Relaxed surfaces of TiNb5C5 (Cm)

Miller indices refer to the conventional cell with roughly a = 5.4 Å, b = 9.4 Å, c = 5.4 Å, beta = 109.5°. A slab's termination, or an adsorbate's site, needn't be the most stable one. Unless it was free, the lattice is the bulk crystal's, which may come from another functional.

A (131) slab (20 C, 20 Nb and 4 Ti atoms), relaxed in r2SCAN with the first 22 atoms held:
44
Lattice="7.0304 0 0 2.8332 8.4751 0 0 0 21.6397" pbc="T T F"
C 4.881 0.757 6.111
C 0.736 2.13 6.124
C 2.143 6.332 6.132
C 6.314 4.927 6.166
C 4.917 7.79 6.197
Nb 6.992 0.003 6.306
Nb 5.74 2.719 6.335
Nb 8.343 4.286 6.319
Nb 7.126 7.102 6.344
Ti 2.715 1.264 6.355
Nb 4.249 5.811 6.354
Nb 4.838 0.768 8.414
C 2.82 1.412 8.435
Nb 6.296 4.918 8.363
C 4.2 5.662 8.445
C 7.066 7.057 8.45
Nb 0.748 2.23 8.452
C 5.641 2.823 8.488
C 1.421 4.252 8.455
Ti 2.077 6.213 8.454
Nb 5.015 7.703 8.488
Nb 3.572 3.549 8.555
Nb 2.791 1.388 10.59
Ti 5.612 2.716 10.616
Nb 4.182 5.704 10.589
C 2.14 6.36 10.626
Nb 7.088 7.124 10.623
Nb 0.043 0.01 10.708
C 4.941 0.715 10.663
C 7.708 2.129 10.672
C 3.545 3.537 10.677
Nb 1.436 4.215 10.664
C 4.953 7.768 10.686
Nb 3.619 3.674 12.742
Ti 4.916 7.606 12.745
Nb 5.02 0.654 12.773
Nb 7.619 2.221 12.761
Nb 6.4 4.97 12.801
Nb 9.1 6.334 12.759
C 0.037 0.024 12.897
C 4.263 5.662 12.902
C 5.618 2.822 12.954
C 1.454 4.213 13.016
C 7.026 7.109 12.99

A (131) slab (20 C, 20 Nb and 4 Ti atoms), relaxed in r2SCAN with the first 22 atoms held:
44
Lattice="7.0304 0 0 2.8332 8.4751 0 0 0 21.6397" pbc="T T F"
C 1.447 4.212 6.102
C 7.013 7.11 6.122
C 0.03 0.028 6.19
C 5.613 2.825 6.162
C 4.257 5.66 6.209
Nb 5.011 0.659 6.327
Nb 6.39 4.969 6.317
Nb 9.085 6.331 6.344
Nb 7.614 2.223 6.356
Nb 3.618 3.671 6.374
Ti 4.909 7.605 6.358
Nb 0.043 0.021 8.363
Nb 1.486 4.176 8.429
C 4.944 7.77 8.429
C 4.922 0.724 8.462
C 7.701 2.134 8.472
Ti 5.578 2.685 8.463
C 3.537 3.53 8.467
Nb 4.142 5.716 8.504
C 9.154 6.359 8.482
Nb 7.082 7.178 8.465
Nb 2.766 1.39 8.555
Nb 7.746 2.188 10.636
Nb 3.541 3.538 10.591
Ti 9.097 6.264 10.626
Nb 4.984 7.739 10.607
Nb 4.879 0.732 10.676
C 2.818 1.407 10.695
C 5.629 2.825 10.655
C 8.432 4.26 10.675
Nb 6.299 4.931 10.714
C 4.188 5.673 10.685
C 7.051 7.053 10.665
Nb 6.981 0.007 12.806
Ti 2.715 1.266 12.759
Nb 5.734 2.721 12.78
Nb 8.335 4.289 12.785
Nb 4.24 5.816 12.754
Nb 7.113 7.1 12.763
C 6.306 4.931 12.922
C 4.912 7.793 12.916
C 4.875 0.76 13.005
C 0.729 2.135 12.99
C 2.131 6.335 12.981

A (131) slab with H added as an adsorbate (20 C, 1 H, 20 Nb and 4 Ti atoms), relaxed in r2SCAN with the first 22 atoms held:
45
Lattice="7.0304 0 0 2.8332 8.4751 0 0 0 21.6397" pbc="T T F"
C 4.881 0.757 6.111
C 0.736 2.13 6.124
C 2.143 6.332 6.132
C 6.314 4.927 6.166
C 4.917 7.79 6.197
Nb 6.992 0.003 6.306
Nb 5.74 2.719 6.335
Nb 8.343 4.286 6.319
Nb 7.126 7.102 6.344
Ti 2.715 1.264 6.355
Nb 4.249 5.811 6.354
Nb 4.838 0.768 8.414
C 2.82 1.412 8.435
Nb 6.296 4.918 8.363
C 4.2 5.662 8.445
C 7.066 7.057 8.45
Nb 0.748 2.23 8.452
C 5.641 2.823 8.488
C 1.421 4.252 8.455
Ti 2.077 6.213 8.454
Nb 5.015 7.703 8.488
Nb 3.572 3.549 8.555
Nb 2.79 1.393 10.584
Ti 5.616 2.716 10.616
Nb 4.182 5.702 10.594
C 2.14 6.358 10.633
Nb 7.089 7.126 10.621
Nb 0.044 0.008 10.713
C 4.942 0.714 10.665
C 7.708 2.129 10.673
C 3.546 3.537 10.675
Nb 1.439 4.216 10.663
C 4.954 7.766 10.69
Nb 3.622 3.667 12.741
Ti 4.918 7.602 12.744
Nb 5.016 0.66 12.774
H 2.846 1.436 12.808
Nb 7.624 2.216 12.76
Nb 6.393 4.97 12.805
Nb 9.108 6.334 12.761
C 0.041 0.021 12.897
C 5.625 2.827 12.95
C 4.266 5.662 12.916
C 1.448 4.219 13.013
C 7.031 7.103 12.987

A (131) slab with H added as an adsorbate (20 C, 1 H, 20 Nb and 4 Ti atoms), relaxed in r2SCAN with the first 22 atoms held:
45
Lattice="7.0304 0 0 2.8332 8.4751 0 0 0 21.6397" pbc="T T F"
C 1.447 4.212 6.102
C 7.013 7.11 6.122
C 0.03 0.028 6.19
C 5.613 2.825 6.162
C 4.257 5.66 6.209
Nb 5.011 0.659 6.327
Nb 6.39 4.969 6.317
Nb 9.085 6.331 6.344
Nb 7.614 2.223 6.356
Nb 3.618 3.671 6.374
Ti 4.909 7.605 6.358
Nb 0.043 0.021 8.363
Nb 1.486 4.176 8.429
C 4.944 7.77 8.429
C 4.922 0.724 8.462
C 7.701 2.134 8.472
Ti 5.578 2.685 8.463
C 3.537 3.53 8.467
Nb 4.142 5.716 8.504
C 9.154 6.359 8.482
Nb 7.082 7.178 8.465
Nb 2.766 1.39 8.555
Nb 7.745 2.189 10.636
Nb 3.542 3.534 10.581
Ti 9.097 6.264 10.622
Nb 4.982 7.742 10.612
Nb 4.879 0.733 10.675
C 2.818 1.406 10.695
C 5.629 2.826 10.655
C 8.432 4.262 10.678
Nb 6.3 4.934 10.719
C 4.189 5.672 10.688
C 7.052 7.054 10.67
Nb 6.992 0.012 12.813
Ti 2.715 1.268 12.755
Nb 5.735 2.729 12.779
H 3.517 3.554 12.826
Nb 8.344 4.288 12.786
Nb 4.24 5.817 12.755
Nb 7.107 7.102 12.763
C 6.313 4.937 12.919
C 4.915 7.794 12.933
C 4.883 0.758 13.004
C 0.731 2.131 12.99
C 2.128 6.344 12.974

A (131) slab with Cl added as an adsorbate (20 C, 1 Cl, 20 Nb and 4 Ti atoms), relaxed in r2SCAN with the first 22 atoms held:
45
Lattice="7.0304 0 0 2.8332 8.4751 0 0 0 21.6397" pbc="T T F"
C 4.881 0.757 6.111
C 0.736 2.13 6.124
C 2.143 6.332 6.132
C 6.314 4.927 6.166
C 4.917 7.79 6.197
Nb 6.992 0.003 6.306
Nb 5.74 2.719 6.335
Nb 8.343 4.286 6.319
Nb 7.126 7.102 6.344
Ti 2.715 1.264 6.355
Nb 4.249 5.811 6.354
Nb 4.838 0.768 8.414
C 2.82 1.412 8.435
Nb 6.296 4.918 8.363
C 4.2 5.662 8.445
C 7.066 7.057 8.45
Nb 0.748 2.23 8.452
C 5.641 2.823 8.488
C 1.421 4.252 8.455
Ti 2.077 6.213 8.454
Nb 5.015 7.703 8.488
Nb 3.572 3.549 8.555
Nb 2.784 1.392 10.561
Ti 5.607 2.709 10.624
Nb 4.175 5.709 10.588
C 2.136 6.359 10.627
Nb 7.089 7.137 10.626
Nb 0.046 0.015 10.719
C 4.937 0.718 10.679
C 7.703 2.132 10.68
C 3.548 3.536 10.686
Nb 1.448 4.206 10.663
C 4.951 7.769 10.7
Nb 4.989 0.656 12.808
Nb 7.631 2.222 12.78
Nb 3.621 3.661 12.762
Nb 6.398 4.97 12.785
Nb 9.086 6.329 12.752
Ti 4.921 7.601 12.766
C 7.018 0.017 12.876
C 5.651 2.836 12.924
C 4.262 5.653 12.902
C 1.441 4.238 12.993
C 7.026 7.08 12.967
Cl 2.843 1.414 14.351

A (131) slab with Cl added as an adsorbate (20 C, 1 Cl, 20 Nb and 4 Ti atoms), relaxed in r2SCAN with the first 22 atoms held:
45
Lattice="7.0304 0 0 2.8332 8.4751 0 0 0 21.6397" pbc="T T F"
C 1.447 4.212 6.102
C 7.013 7.11 6.122
C 0.03 0.028 6.19
C 5.613 2.825 6.162
C 4.257 5.66 6.209
Nb 5.011 0.659 6.327
Nb 6.39 4.969 6.317
Nb 9.085 6.331 6.344
Nb 7.614 2.223 6.356
Nb 3.618 3.671 6.374
Ti 4.909 7.605 6.358
Nb 0.043 0.021 8.363
Nb 1.486 4.176 8.429
C 4.944 7.77 8.429
C 4.922 0.724 8.462
C 7.701 2.134 8.472
Ti 5.578 2.685 8.463
C 3.537 3.53 8.467
Nb 4.142 5.716 8.504
C 9.154 6.359 8.482
Nb 7.082 7.178 8.465
Nb 2.766 1.39 8.555
Nb 7.75 2.197 10.639
Nb 3.549 3.539 10.562
Ti 9.096 6.25 10.632
Nb 4.991 7.736 10.605
Nb 4.869 0.739 10.673
C 2.815 1.409 10.705
C 5.631 2.821 10.664
C 8.433 4.258 10.692
Nb 6.294 4.927 10.724
C 4.188 5.674 10.696
C 7.053 7.052 10.662
Nb 6.973 0.003 12.793
Ti 2.706 1.262 12.772
Nb 5.716 2.716 12.803
Nb 8.361 4.281 12.82
Nb 4.23 5.812 12.776
Nb 7.126 7.096 12.754
C 6.353 4.936 12.895
C 2.126 6.36 12.948
C 4.902 7.783 12.916
C 4.881 0.734 12.988
C 7.72 2.115 12.967
Cl 3.523 3.602 14.378
